Relaxed structures from a DFT study of an adlayer of CHC on Ru/Si-terminated CsCl-type RuSi(110)

They can include metastable forms and reference structures, such as a clean host or a free molecule. Learned potentials proposed many of the starting structures, and made any amorphous part.

A slab (C10H5Ru32Si32), relaxed in rev-vdW-DF2 with the first 32 atoms held:
79
Lattice="10.1525 0 0 -3.3842 9.5719 0 0 0 25" pbc="T T F"
Ru 0.846 1.196 6
Si 3.384 1.196 6
Ru 5.922 1.196 6
Si 8.46 1.196 6
Si 0 3.59 6
Ru 2.538 3.59 6
Si 5.076 3.59 6
Ru 7.614 3.59 6
Ru -0.846 5.982 6
Si 1.692 5.982 6
Ru 4.23 5.982 6
Si 6.768 5.982 6
Si -1.692 8.375 6
Ru 0.846 8.375 6
Si 3.384 8.375 6
Ru 5.922 8.375 6
Si 0 0 8.072
Ru 2.538 0 8.072
Si 5.076 0 8.072
Ru 7.614 0 8.072
Ru -0.846 2.393 8.072
Si 1.692 2.393 8.072
Ru 4.23 2.393 8.072
Si 6.768 2.393 8.072
Si -1.692 4.786 8.072
Ru 0.846 4.786 8.072
Si 3.384 4.786 8.072
Ru 5.922 4.786 8.072
Ru -2.538 7.179 8.072
Si 0 7.179 8.072
Ru 2.538 7.179 8.072
Si 5.076 7.179 8.072
Si 3.387 1.194 10.127
Ru 5.947 1.185 10.096
Si 8.465 1.215 10.136
Si -0.025 3.608 10.118
Ru 7.606 3.598 10.085
Ru -0.856 5.988 10.086
Si 1.676 5.972 10.136
Si 6.788 5.969 10.128
Ru 0.866 8.356 10.096
Ru 0.862 1.182 10.16
Ru 2.557 3.58 10.16
Si 5.098 3.578 10.167
Ru 4.186 6 10.204
Si -1.674 8.359 10.166
Si 3.379 8.38 10.228
Ru 5.892 8.412 10.204
Ru 9.227 2.404 12.114
Ru 0.811 4.858 12.115
Si 1.792 9.502 12.14
Ru 2.706 0.022 12.151
Ru 4.266 2.228 12.151
Si 6.688 2.532 12.177
Si 1.468 2.552 12.212
Ru 5.999 4.873 12.171
Si 5.147 7.13 12.208
Ru 7.559 7.079 12.171
Si -0.156 7.209 12.177
Ru 7.632 0.332 12.302
Si 3.623 4.572 12.268
Ru 2.232 7.052 12.302
Si -3.103 9.419 12.267
Si -1.508 4.658 12.489
C 3.989 7.949 13.3
C 9.466 0.704 13.525
C 2.528 1.802 13.471
C 2.494 5.2 13.526
C 7.568 5.418 13.714
C 2.924 8.702 13.658
C 6.501 6.173 13.948
C 3.53 1.093 13.959
C 8.483 1.483 13.954
C 1.432 5.868 13.954
H 2.552 8.965 14.651
H 5.976 6.544 14.824
H 3.913 0.821 14.938
H 8.065 1.84 14.89
H 0.956 6.144 14.89

A slab (C12H6Ru32Si32), relaxed in rev-vdW-DF2 with the first 32 atoms held:
82
Lattice="10.1525 0 0 -3.3842 9.5719 0 0 0 25" pbc="T T F"
Ru 0.846 1.196 6
Si 3.384 1.196 6
Ru 5.922 1.196 6
Si 8.46 1.196 6
Si 0 3.59 6
Ru 2.538 3.59 6
Si 5.076 3.59 6
Ru 7.614 3.59 6
Ru -0.846 5.982 6
Si 1.692 5.982 6
Ru 4.23 5.982 6
Si 6.768 5.982 6
Si -1.692 8.375 6
Ru 0.846 8.375 6
Si 3.384 8.375 6
Ru 5.922 8.375 6
Si 0 0 8.072
Ru 2.538 0 8.072
Si 5.076 0 8.072
Ru 7.614 0 8.072
Ru -0.846 2.393 8.072
Si 1.692 2.393 8.072
Ru 4.23 2.393 8.072
Si 6.768 2.393 8.072
Si -1.692 4.786 8.072
Ru 0.846 4.786 8.072
Si 3.384 4.786 8.072
Ru 5.922 4.786 8.072
Ru -2.538 7.179 8.072
Si 0 7.179 8.072
Ru 2.538 7.179 8.072
Si 5.076 7.179 8.072
Si 3.403 1.207 10.12
Ru 5.962 1.183 10.11
Si 8.456 1.222 10.111
Si -0.009 3.599 10.105
Ru 2.538 3.59 10.131
Si 5.085 3.58 10.105
Ru 7.615 3.589 10.124
Ru -0.886 5.997 10.11
Si 1.674 5.972 10.12
Si 6.774 5.957 10.11
Ru 0.846 8.376 10.12
Ru 0.913 1.161 10.174
Ru 4.163 6.019 10.174
Si -1.69 8.372 10.216
Si 3.382 8.379 10.217
Ru 5.922 8.376 10.228
Ru -0.831 2.348 12.092
Ru 4.271 2.326 12.098
Ru 5.908 4.831 12.091
Ru 0.805 4.854 12.098
Si -0.147 7.213 12.112
Si 1.839 9.537 12.112
Si -0.025 0.086 12.211
Si 5.103 7.093 12.21
Ru 2.847 0.132 12.288
Ru 7.737 0.236 12.284
Si 1.516 2.565 12.258
Si 6.603 2.551 12.336
Si -1.527 4.628 12.335
Si 3.561 4.615 12.258
Ru 7.493 6.943 12.283
Ru 2.229 7.047 12.287
C 3.974 7.908 13.328
C -2.281 8.842 13.329
C 2.456 5.211 13.55
C 2.62 1.968 13.55
C 7.758 2.006 13.617
C 7.471 5.174 13.617
C -1.226 8.033 13.616
C 2.92 8.718 13.616
C 8.803 1.228 13.921
C 3.695 1.291 13.938
C 1.382 5.888 13.938
C 6.425 5.952 13.92
H -0.879 7.711 14.604
H 2.574 9.042 14.604
H 9.323 0.912 14.822
H 5.905 6.268 14.821
H 4.166 1.013 14.875
H 0.91 6.168 14.875

A slab (C12H6Ru32Si32), relaxed in rev-vdW-DF2 with the first 32 atoms held:
82
Lattice="10.1525 0 0 -3.3842 9.5719 0 0 0 25" pbc="T T F"
Ru 0.846 1.196 6
Si 3.384 1.196 6
Ru 5.922 1.196 6
Si 8.46 1.196 6
Si 0 3.59 6
Ru 2.538 3.59 6
Si 5.076 3.59 6
Ru 7.614 3.59 6
Ru -0.846 5.982 6
Si 1.692 5.982 6
Ru 4.23 5.982 6
Si 6.768 5.982 6
Si -1.692 8.375 6
Ru 0.846 8.375 6
Si 3.384 8.375 6
Ru 5.922 8.375 6
Si 0 0 8.072
Ru 2.538 0 8.072
Si 5.076 0 8.072
Ru 7.614 0 8.072
Ru -0.846 2.393 8.072
Si 1.692 2.393 8.072
Ru 4.23 2.393 8.072
Si 6.768 2.393 8.072
Si -1.692 4.786 8.072
Ru 0.846 4.786 8.072
Si 3.384 4.786 8.072
Ru 5.922 4.786 8.072
Ru -2.538 7.179 8.072
Si 0 7.179 8.072
Ru 2.538 7.179 8.072
Si 5.076 7.179 8.072
Ru 0.891 1.165 10.12
Si 3.392 1.216 10.122
Ru 5.968 1.165 10.12
Si 8.468 1.216 10.122
Si 0.017 3.584 10.106
Ru 2.554 3.582 10.133
Si 5.093 3.584 10.105
Ru 7.63 3.581 10.133
Si 1.686 5.97 10.108
Si 6.763 5.97 10.108
Ru -0.906 6.001 10.161
Ru 4.17 6.001 10.161
Si -1.694 8.38 10.216
Ru 0.813 8.381 10.169
Si 3.382 8.38 10.216
Ru 5.89 8.38 10.169
Ru -0.768 2.329 12.101
Ru 4.308 2.33 12.1
Ru 0.857 4.848 12.091
Ru 5.933 4.848 12.091
Si -3.288 9.557 12.129
Si 1.788 9.557 12.129
Si -0.033 7.103 12.193
Si 5.043 7.103 12.194
Ru 2.726 0.241 12.292
Ru 7.802 0.24 12.292
Si 1.564 2.563 12.316
Si 6.64 2.563 12.316
Si -1.485 4.618 12.27
Si 3.591 4.619 12.27
Ru 2.309 7.053 12.257
Ru 7.385 7.053 12.256
C -1.08 7.953 13.364
C 3.997 7.953 13.364
C 2.719 2.024 13.599
C 7.794 2.024 13.599
C 2.493 5.233 13.559
C 7.569 5.232 13.558
C -2.159 8.759 13.59
C 2.917 8.759 13.591
C 3.751 1.241 13.931
C 8.827 1.241 13.931
C 1.417 5.916 13.923
C 6.493 5.916 13.922
H -2.529 9.065 14.576
H 2.548 9.066 14.576
H 0.914 6.245 14.827
H 5.992 6.246 14.827
H 4.236 0.954 14.861
H 9.312 0.954 14.861

A slab (C12H6Ru32Si32), relaxed in rev-vdW-DF2 with the first 32 atoms held:
82
Lattice="10.1525 0 0 -3.3842 9.5719 0 0 0 25" pbc="T T F"
Ru 0.846 1.196 6
Si 3.384 1.196 6
Ru 5.922 1.196 6
Si 8.46 1.196 6
Si 0 3.59 6
Ru 2.538 3.59 6
Si 5.076 3.59 6
Ru 7.614 3.59 6
Ru -0.846 5.982 6
Si 1.692 5.982 6
Ru 4.23 5.982 6
Si 6.768 5.982 6
Si -1.692 8.375 6
Ru 0.846 8.375 6
Si 3.384 8.375 6
Ru 5.922 8.375 6
Si 0 0 8.072
Ru 2.538 0 8.072
Si 5.076 0 8.072
Ru 7.614 0 8.072
Ru -0.846 2.393 8.072
Si 1.692 2.393 8.072
Ru 4.23 2.393 8.072
Si 6.768 2.393 8.072
Si -1.692 4.786 8.072
Ru 0.846 4.786 8.072
Si 3.384 4.786 8.072
Ru 5.922 4.786 8.072
Ru -2.538 7.179 8.072
Si 0 7.179 8.072
Ru 2.538 7.179 8.072
Si 5.076 7.179 8.072
Si 3.389 1.212 10.074
Si 8.443 1.222 10.109
Si 0.01 3.57 10.097
Ru 2.55 3.576 10.09
Si 5.054 3.611 10.128
Ru 7.573 3.604 10.143
Si 1.693 5.956 10.112
Ru 4.215 6.007 10.092
Si 6.772 5.984 10.079
Si -1.695 8.381 10.116
Ru 0.916 1.17 10.191
Ru 5.937 1.182 10.181
Ru -0.895 6.005 10.186
Ru 0.859 8.349 10.244
Si 3.383 8.377 10.222
Ru 5.966 8.38 10.198
Ru 4.13 2.266 12.131
Ru 9.282 2.347 12.09
Si 3.497 4.648 12.123
Ru 0.898 4.761 12.078
Ru 5.95 5.028 12.121
Si 4.965 7.234 12.115
Si 5.032 0.031 12.224
Si -0.039 0.124 12.241
Si 6.505 2.62 12.201
Si -1.484 4.633 12.229
Ru 7.784 0.163 12.252
Ru 2.514 6.814 12.288
Si -0.073 7.167 12.269
Si 1.472 2.523 12.386
Ru -2.499 7.202 12.39
Ru -0.795 9.489 12.39
C 2.753 8.74 13.332
C 7.582 2.026 13.509
C 7.631 5.303 13.537
C 2.568 1.778 13.605
C 0.791 6.362 13.646
C 3.878 8.021 13.611
C -2.567 8.995 13.652
C 3.682 1.099 13.912
C 8.633 1.339 13.923
C 1.802 5.537 13.915
C 6.578 6.046 13.905
C -1.509 8.234 13.971
H 4.271 7.768 14.601
H 4.177 0.76 14.82
H 9.115 1.012 14.838
H 2.282 5.119 14.796
H 6.182 6.416 14.848
H -1.028 7.838 14.862

A slab (C12H6Ru32Si32), relaxed in rev-vdW-DF2 with the first 32 atoms held:
82
Lattice="10.1525 0 0 -3.3842 9.5719 0 0 0 25" pbc="T T F"
Ru 0.846 1.196 6
Si 3.384 1.196 6
Ru 5.922 1.196 6
Si 8.46 1.196 6
Si 0 3.59 6
Ru 2.538 3.59 6
Si 5.076 3.59 6
Ru 7.614 3.59 6
Ru -0.846 5.982 6
Si 1.692 5.982 6
Ru 4.23 5.982 6
Si 6.768 5.982 6
Si -1.692 8.375 6
Ru 0.846 8.375 6
Si 3.384 8.375 6
Ru 5.922 8.375 6
Si 0 0 8.072
Ru 2.538 0 8.072
Si 5.076 0 8.072
Ru 7.614 0 8.072
Ru -0.846 2.393 8.072
Si 1.692 2.393 8.072
Ru 4.23 2.393 8.072
Si 6.768 2.393 8.072
Si -1.692 4.786 8.072
Ru 0.846 4.786 8.072
Si 3.384 4.786 8.072
Ru 5.922 4.786 8.072
Ru -2.538 7.179 8.072
Si 0 7.179 8.072
Ru 2.538 7.179 8.072
Si 5.076 7.179 8.072
Ru 0.899 1.181 10.142
Si 3.379 1.189 10.074
Ru 5.956 1.182 10.12
Si 8.452 1.226 10.1
Si 0.001 3.598 10.09
Si 5.09 3.562 10.121
Ru 7.602 3.595 10.132
Si 1.702 5.963 10.118
Si 6.761 5.966 10.068
Si -1.692 8.379 10.133
Ru 2.584 3.567 10.152
Ru -0.917 6.017 10.193
Ru 4.183 6.001 10.169
Ru 0.794 8.386 10.208
Si 3.388 8.367 10.213
Ru 5.915 8.367 10.193
Ru 4.175 2.098 12.139
Ru -0.836 2.364 12.069
Ru 0.862 4.83 12.083
Ru 5.964 4.91 12.096
Si 1.858 9.521 12.103
Si -0.005 0.061 12.188
Si 3.612 4.553 12.207
Si 5.091 7.141 12.212
Ru 7.778 0.235 12.271
Si 1.493 2.537 12.278
Si 6.551 2.55 12.265
Si -1.485 4.637 12.269
Ru 2.313 7.033 12.275
Si -0.014 7.066 12.281
Ru 7.509 7.243 12.379
Ru -1.02 9.546 12.41
C 3.992 7.93 13.373
C 7.735 2.025 13.535
C 2.54 5.169 13.509
C 7.578 5.335 13.524
C 2.517 1.878 13.6
C 2.94 8.766 13.605
C -0.925 7.761 13.67
C 3.535 1.064 13.905
C 8.799 1.285 13.901
C 1.478 5.838 13.932
C 6.477 5.993 13.898
C -2.007 8.505 13.982
H 2.59 9.111 14.585
H 3.947 0.652 14.823
H 5.998 6.312 14.819
H 9.26 1.024 14.851
H 0.993 6.14 14.854
H -2.472 8.85 14.903

A slab (C14H7Ru32Si32), relaxed in rev-vdW-DF2 with the first 32 atoms held:
85
Lattice="10.1525 0 0 -3.3842 9.5719 0 0 0 25" pbc="T T F"
Ru 0.846 1.196 6
Si 3.384 1.196 6
Ru 5.922 1.196 6
Si 8.46 1.196 6
Si 0 3.59 6
Ru 2.538 3.59 6
Si 5.076 3.59 6
Ru 7.614 3.59 6
Ru -0.846 5.982 6
Si 1.692 5.982 6
Ru 4.23 5.982 6
Si 6.768 5.982 6
Si -1.692 8.375 6
Ru 0.846 8.375 6
Si 3.384 8.375 6
Ru 5.922 8.375 6
Si 0 0 8.072
Ru 2.538 0 8.072
Si 5.076 0 8.072
Ru 7.614 0 8.072
Ru -0.846 2.393 8.072
Si 1.692 2.393 8.072
Ru 4.23 2.393 8.072
Si 6.768 2.393 8.072
Si -1.692 4.786 8.072
Ru 0.846 4.786 8.072
Si 3.384 4.786 8.072
Ru 5.922 4.786 8.072
Ru -2.538 7.179 8.072
Si 0 7.179 8.072
Ru 2.538 7.179 8.072
Si 5.076 7.179 8.072
Ru 0.851 1.197 10.075
Si 8.515 1.165 10.123
Ru 2.539 3.585 10.075
Si 5.065 3.619 10.092
Si 1.74 5.942 10.123
Ru 4.28 5.966 10.149
Si 6.786 5.97 10.117
Ru 5.955 8.334 10.149
Si -1.724 8.377 10.092
Si 3.382 8.377 10.071
Si 3.365 1.21 10.181
Ru 5.866 1.261 10.172
Si 0.027 3.57 10.15
Ru 7.604 3.616 10.222
Ru -0.875 5.984 10.222
Ru 0.767 8.406 10.172
Si 1.679 2.402 12.028
Ru 2.562 7.259 12.057
Ru 4.163 9.523 12.056
Ru -0.81 2.304 12.177
Si 6.97 2.264 12.185
Ru 4.247 2.768 12.218
Ru 0.943 4.782 12.177
Si 0.189 7.032 12.185
Ru -1.193 9.431 12.218
Si 1.763 9.522 12.205
Si -1.413 4.589 12.288
Si 5.074 7.181 12.271
Ru 5.872 4.91 12.44
Ru 7.481 7.185 12.44
Si 3.37 4.981 12.631
Si 6.581 9.521 12.63
C 3.892 0.838 13.134
C 2.807 1.604 13.469
C 6.025 2.986 13.516
C 7.675 5.341 13.523
C -0.807 7.682 13.517
C 4.068 7.893 13.611
C 3.003 8.645 13.865
C 4.988 3.671 13.989
C 6.656 6.062 14.019
C -1.799 8.432 13.989
C 9.676 1.053 14.099
C 2.232 4.885 14.1
C 9.213 2.198 14.396
C 0.998 4.939 14.396
H 2.422 1.876 14.46
H 2.522 8.986 14.78
H 4.532 3.922 14.943
H -2.188 8.779 14.942
H 6.227 6.366 14.97
H 8.826 2.88 15.139
H 0.226 5.078 15.138

A slab (C14H7Ru32Si32), relaxed in rev-vdW-DF2 with the first 32 atoms held:
85
Lattice="10.1525 0 0 -3.3842 9.5719 0 0 0 25" pbc="T T F"
Ru 0.846 1.196 6
Si 3.384 1.196 6
Ru 5.922 1.196 6
Si 8.46 1.196 6
Si 0 3.59 6
Ru 2.538 3.59 6
Si 5.076 3.59 6
Ru 7.614 3.59 6
Ru -0.846 5.982 6
Si 1.692 5.982 6
Ru 4.23 5.982 6
Si 6.768 5.982 6
Si -1.692 8.375 6
Ru 0.846 8.375 6
Si 3.384 8.375 6
Ru 5.922 8.375 6
Si 0 0 8.072
Ru 2.538 0 8.072
Si 5.076 0 8.072
Ru 7.614 0 8.072
Ru -0.846 2.393 8.072
Si 1.692 2.393 8.072
Ru 4.23 2.393 8.072
Si 6.768 2.393 8.072
Si -1.692 4.786 8.072
Ru 0.846 4.786 8.072
Si 3.384 4.786 8.072
Ru 5.922 4.786 8.072
Ru -2.538 7.179 8.072
Si 0 7.179 8.072
Ru 2.538 7.179 8.072
Si 5.076 7.179 8.072
Ru 0.851 1.163 10.126
Si 8.479 1.198 10.088
Si 0.028 3.587 10.117
Ru 2.524 3.569 10.074
Si 5.062 3.625 10.081
Si 1.739 5.953 10.11
Si 6.781 5.971 10.115
Si -1.681 8.352 10.063
Si 3.373 8.381 10.065
Si 3.369 1.211 10.187
Ru 5.898 1.228 10.215
Ru 7.579 3.629 10.204
Ru -0.869 5.979 10.199
Ru 4.267 5.978 10.164
Ru 0.814 8.388 10.154
Ru 5.899 8.369 10.249
Ru 9.259 2.281 12.107
Si 1.628 2.42 12.062
Ru 2.589 7.321 12.077
Si 6.855 2.375 12.179
Ru 4.229 2.804 12.197
Ru 0.927 4.789 12.153
Si 0.199 7.043 12.208
Ru -1.054 9.339 12.193
Si 6.792 9.473 12.224
Si 1.728 9.568 12.201
Si -1.423 4.6 12.272
Si 5.099 7.176 12.308
Ru 7.553 0.094 12.371
Ru 5.866 4.934 12.431
Ru 7.538 7.116 12.385
Si 3.35 5.005 12.598
C 3.898 0.915 13.13
C 2.719 1.583 13.438
C 7.668 5.301 13.54
C 9.34 0.639 13.639
C 5.948 3.059 13.553
C -0.806 7.622 13.581
C 4.074 7.846 13.65
C 8.358 1.49 13.922
C -1.827 8.408 13.932
C 2.968 8.561 13.892
C 4.904 3.757 13.986
C 6.672 6.081 14
C 2.21 4.903 14.067
C 0.977 4.918 14.371
H 2.358 1.776 14.46
H 7.839 1.867 14.798
H -2.306 8.799 14.824
H 2.438 8.892 14.783
H 4.43 4.02 14.926
H 6.241 6.409 14.941
H 0.2 5.022 15.115

A slab (C14H7Ru32Si32), relaxed in rev-vdW-DF2 with the first 32 atoms held:
85
Lattice="10.1525 0 0 -3.3842 9.5719 0 0 0 25" pbc="T T F"
Ru 0.846 1.196 6
Si 3.384 1.196 6
Ru 5.922 1.196 6
Si 8.46 1.196 6
Si 0 3.59 6
Ru 2.538 3.59 6
Si 5.076 3.59 6
Ru 7.614 3.59 6
Ru -0.846 5.982 6
Si 1.692 5.982 6
Ru 4.23 5.982 6
Si 6.768 5.982 6
Si -1.692 8.375 6
Ru 0.846 8.375 6
Si 3.384 8.375 6
Ru 5.922 8.375 6
Si 0 0 8.072
Ru 2.538 0 8.072
Si 5.076 0 8.072
Ru 7.614 0 8.072
Ru -0.846 2.393 8.072
Si 1.692 2.393 8.072
Ru 4.23 2.393 8.072
Si 6.768 2.393 8.072
Si -1.692 4.786 8.072
Ru 0.846 4.786 8.072
Si 3.384 4.786 8.072
Ru 5.922 4.786 8.072
Ru -2.538 7.179 8.072
Si 0 7.179 8.072
Ru 2.538 7.179 8.072
Si 5.076 7.179 8.072
Ru 0.805 1.219 10.076
Si 3.338 1.217 10.123
Si 0.021 3.591 10.108
Si 1.715 5.966 10.116
Si 6.733 6.019 10.123
Si -1.712 8.39 10.063
Si 3.39 8.356 10.108
Ru 5.887 8.406 10.076
Ru 5.963 1.159 10.197
Si 8.458 1.198 10.161
Ru 2.511 3.608 10.185
Si 5.101 3.572 10.153
Ru 7.663 3.564 10.197
Ru -0.813 5.953 10.166
Ru 4.204 6.002 10.185
Ru 0.884 8.354 10.166
Ru -2.549 7.306 12.041
Ru -0.969 9.539 12.042
Si 10.116 0.026 12.103
Si 4.843 0.09 12.207
Ru 4.23 2.344 12.163
Si 3.564 4.659 12.157
Ru 5.969 4.803 12.164
Si 8.299 4.976 12.207
Si 0.069 7.13 12.192
Si 6.604 2.51 12.265
Ru -0.512 2.58 12.273
Ru 4.165 9.195 12.273
Ru 0.89 4.871 12.391
Ru 2.473 7.11 12.391
Si 1.816 2.277 12.512
Si 5.228 7.102 12.512
C 7.901 1.592 13.097
C 8.971 0.836 13.511
C -0.937 7.841 13.515
C -0.907 4.369 13.593
C 2.688 5.279 13.594
C 2.348 8.972 13.592
C -1.986 8.582 13.845
C 2.885 2.39 14.044
C 0.126 3.628 13.984
C 1.635 6.024 13.973
C 5.477 6.056 14.044
C 3.391 8.244 13.984
C 4.088 2.228 14.406
C 6.031 4.976 14.407
H 9.263 0.63 14.546
H -2.43 8.896 14.786
H 0.636 3.343 14.901
H 1.145 6.37 14.88
H 3.83 7.859 14.901
H 4.828 2.024 15.165
H 6.468 4.346 15.165

A slab (C16H8Ru32Si32), relaxed in rev-vdW-DF2 with the first 32 atoms held:
88
Lattice="10.1525 0 0 -3.3842 9.5719 0 0 0 25" pbc="T T F"
Ru 0.846 1.196 6
Si 3.384 1.196 6
Ru 5.922 1.196 6
Si 8.46 1.196 6
Si 0 3.59 6
Ru 2.538 3.59 6
Si 5.076 3.59 6
Ru 7.614 3.59 6
Ru -0.846 5.982 6
Si 1.692 5.982 6
Ru 4.23 5.982 6
Si 6.768 5.982 6
Si -1.692 8.375 6
Ru 0.846 8.375 6
Si 3.384 8.375 6
Ru 5.922 8.375 6
Si 0 0 8.072
Ru 2.538 0 8.072
Si 5.076 0 8.072
Ru 7.614 0 8.072
Ru -0.846 2.393 8.072
Si 1.692 2.393 8.072
Ru 4.23 2.393 8.072
Si 6.768 2.393 8.072
Si -1.692 4.786 8.072
Ru 0.846 4.786 8.072
Si 3.384 4.786 8.072
Ru 5.922 4.786 8.072
Ru -2.538 7.179 8.072
Si 0 7.179 8.072
Ru 2.538 7.179 8.072
Si 5.076 7.179 8.072
Si 8.467 1.192 10.081
Si 5.082 3.585 10.081
Si 1.698 5.978 10.081
Si -1.686 8.371 10.081
Ru 0.835 1.203 10.164
Si 3.406 1.181 10.161
Ru 5.913 1.205 10.164
Si 0.022 3.574 10.161
Ru 2.529 3.598 10.164
Ru 7.604 3.596 10.164
Ru -0.856 5.991 10.164
Ru 4.22 5.989 10.164
Si 6.79 5.967 10.161
Ru 0.835 8.382 10.164
Si 3.406 8.36 10.161
Ru 5.913 8.383 10.164
Si 1.901 2.246 12.125
Si -1.483 4.639 12.124
Si 5.285 7.032 12.125
Si 1.9 9.425 12.125
Ru 7.673 0.173 12.224
Ru 9.162 2.28 12.223
Si 6.816 2.359 12.209
Ru 4.289 2.567 12.224
Ru 5.779 4.674 12.224
Si 3.432 4.753 12.209
Ru 0.905 4.96 12.223
Si 0.048 7.145 12.208
Ru 2.395 7.067 12.223
Ru -2.48 7.352 12.224
Si -3.336 9.538 12.209
Ru -0.99 9.459 12.224
C 4.168 0.643 13.271
C 0.783 3.036 13.27
C 7.552 5.429 13.27
C 4.168 7.822 13.271
C 9.352 0.566 13.686
C 3.129 1.377 13.667
C 5.968 2.959 13.686
C -0.255 3.77 13.665
C 2.584 5.353 13.686
C 6.513 6.163 13.666
C -0.8 7.745 13.685
C 3.129 8.556 13.667
C 8.29 1.317 13.942
C 4.907 3.711 13.942
C 1.522 6.103 13.941
C -1.863 8.496 13.942
H 2.705 1.677 14.624
H -0.68 4.071 14.621
H 6.088 6.464 14.622
H 2.705 8.856 14.623
H 7.724 1.718 14.776
H 4.341 4.112 14.777
H 0.956 6.503 14.777
H -2.428 8.895 14.777

A slab (C16H8Ru32Si32), relaxed in rev-vdW-DF2 with the first 32 atoms held:
88
Lattice="10.1525 0 0 -3.3842 9.5719 0 0 0 25" pbc="T T F"
Ru 0.846 1.196 6
Si 3.384 1.196 6
Ru 5.922 1.196 6
Si 8.46 1.196 6
Si 0 3.59 6
Ru 2.538 3.59 6
Si 5.076 3.59 6
Ru 7.614 3.59 6
Ru -0.846 5.982 6
Si 1.692 5.982 6
Ru 4.23 5.982 6
Si 6.768 5.982 6
Si -1.692 8.375 6
Ru 0.846 8.375 6
Si 3.384 8.375 6
Ru 5.922 8.375 6
Si 0 0 8.072
Ru 2.538 0 8.072
Si 5.076 0 8.072
Ru 7.614 0 8.072
Ru -0.846 2.393 8.072
Si 1.692 2.393 8.072
Ru 4.23 2.393 8.072
Si 6.768 2.393 8.072
Si -1.692 4.786 8.072
Ru 0.846 4.786 8.072
Si 3.384 4.786 8.072
Ru 5.922 4.786 8.072
Ru -2.538 7.179 8.072
Si 0 7.179 8.072
Ru 2.538 7.179 8.072
Si 5.076 7.179 8.072
Ru -0.801 5.972 10.048
Ru 0.847 1.195 10.087
Si 8.429 1.219 10.098
Si -0.068 3.608 10.14
Ru 7.561 3.574 10.059
Si -1.662 8.375 10.105
Ru 0.865 8.351 10.082
Si 3.381 8.416 10.146
Si 3.397 1.177 10.151
Ru 5.927 1.181 10.168
Ru 2.514 3.603 10.172
Si 5.058 3.599 10.155
Si 6.869 5.948 10.166
Si 1.698 5.964 10.213
Ru 4.201 6.033 10.224
Ru 5.918 8.381 10.187
Ru 9.238 2.282 12.076
Si 0.078 7.094 12.102
Ru -2.328 7.177 12.132
Ru -0.852 9.492 12.094
Si 10.071 0.086 12.187
Ru 4.176 2.407 12.185
Si 6.662 2.574 12.217
Ru 6.009 4.814 12.198
Si 5.398 7.082 12.22
Si 1.707 2.326 12.26
Ru 0.581 4.588 12.279
Si 3.606 4.687 12.278
Ru 2.57 7.583 12.292
Ru 7.636 0.082 12.38
Si 4.932 0.11 12.587
Si 8.373 4.886 13.052
C 2.308 5.604 13.105
C 4.413 7.803 13.513
C -2.484 8.902 13.508
C 7.615 1.919 13.602
C 1.224 6.298 13.558
C 8.704 1.219 13.9
C 0.981 3.358 13.884
C -1.398 8.264 13.903
C 3.407 8.517 14.001
C 4.684 1.172 14.086
C 5.556 5.077 14.153
C 4.217 2.294 14.431
H 0.91 6.483 14.591
H 9.254 0.9 14.782
H -0.98 7.911 14.843
C -1.603 4.952 14.882
C 1.249 2.862 14.986
H 3.009 8.86 14.952
H 3.98 3.089 15.119
C 5.247 5.288 15.321
H 1.436 2.38 15.926
C -1.368 5.07 16.074
H 5.054 5.472 16.358
H -1.203 5.154 17.129

A slab (C16H8Ru32Si32), relaxed in rev-vdW-DF2 with the first 32 atoms held:
88
Lattice="10.1525 0 0 -3.3842 9.5719 0 0 0 25" pbc="T T F"
Ru 0.846 1.196 6
Si 3.384 1.196 6
Ru 5.922 1.196 6
Si 8.46 1.196 6
Si 0 3.59 6
Ru 2.538 3.59 6
Si 5.076 3.59 6
Ru 7.614 3.59 6
Ru -0.846 5.982 6
Si 1.692 5.982 6
Ru 4.23 5.982 6
Si 6.768 5.982 6
Si -1.692 8.375 6
Ru 0.846 8.375 6
Si 3.384 8.375 6
Ru 5.922 8.375 6
Si 0 0 8.072
Ru 2.538 0 8.072
Si 5.076 0 8.072
Ru 7.614 0 8.072
Ru -0.846 2.393 8.072
Si 1.692 2.393 8.072
Ru 4.23 2.393 8.072
Si 6.768 2.393 8.072
Si -1.692 4.786 8.072
Ru 0.846 4.786 8.072
Si 3.384 4.786 8.072
Ru 5.922 4.786 8.072
Ru -2.538 7.179 8.072
Si 0 7.179 8.072
Ru 2.538 7.179 8.072
Si 5.076 7.179 8.072
Si 5.141 3.581 9.998
Si -1.713 8.363 10.042
Ru 5.942 1.171 10.147
Si 8.465 1.183 10.145
Si 0.05 3.588 10.139
Ru 2.541 3.598 10.078
Si 1.702 5.975 10.054
Si 6.786 5.955 10.119
Si 3.349 8.368 10.105
Ru 0.831 1.226 10.172
Si 3.364 1.222 10.243
Ru 7.655 3.559 10.223
Ru -0.899 5.993 10.167
Ru 4.212 6.004 10.222
Ru 0.829 8.362 10.189
Ru 5.875 8.364 10.209
Ru 4.383 2.693 12.018
Ru 0.947 4.931 12.05
Si 6.776 9.512 12.09
Si 6.995 2.274 12.192
Si 3.488 4.783 12.23
Ru -1.097 9.302 12.175
Si 1.583 9.568 12.205
Si 1.817 2.509 12.33
Si -1.434 4.696 12.263
Ru 5.965 4.923 12.312
Si 0.043 7.101 12.259
Si 5.097 7.141 12.291
Ru 3.93 9.414 12.285
Ru -0.591 2.559 12.387
Ru 7.503 7.117 12.353
Ru 2.427 7.205 12.399
C 3.807 0.994 13.123
C 9.108 0.565 13.356
C 5.971 3.072 13.441
C 2.557 1.372 13.631
C 2.479 5.344 13.607
C 7.687 5.334 13.58
C 8.135 1.428 13.676
C -0.952 7.687 13.653
C 4.126 7.728 13.702
C 4.885 3.733 13.83
C 1.366 5.989 13.922
C -2.015 8.461 13.901
C 6.623 6.054 13.961
C 3.059 8.494 13.983
C -0.006 3.015 14.245
H 2.17 1.173 14.639
H 7.756 1.736 14.65
H -2.568 8.862 14.745
H 4.421 4.075 14.751
H 0.8 6.27 14.803
H 6.128 6.389 14.867
H 2.547 8.879 14.862
C 0.237 3.196 15.434
H 0.461 3.394 16.462
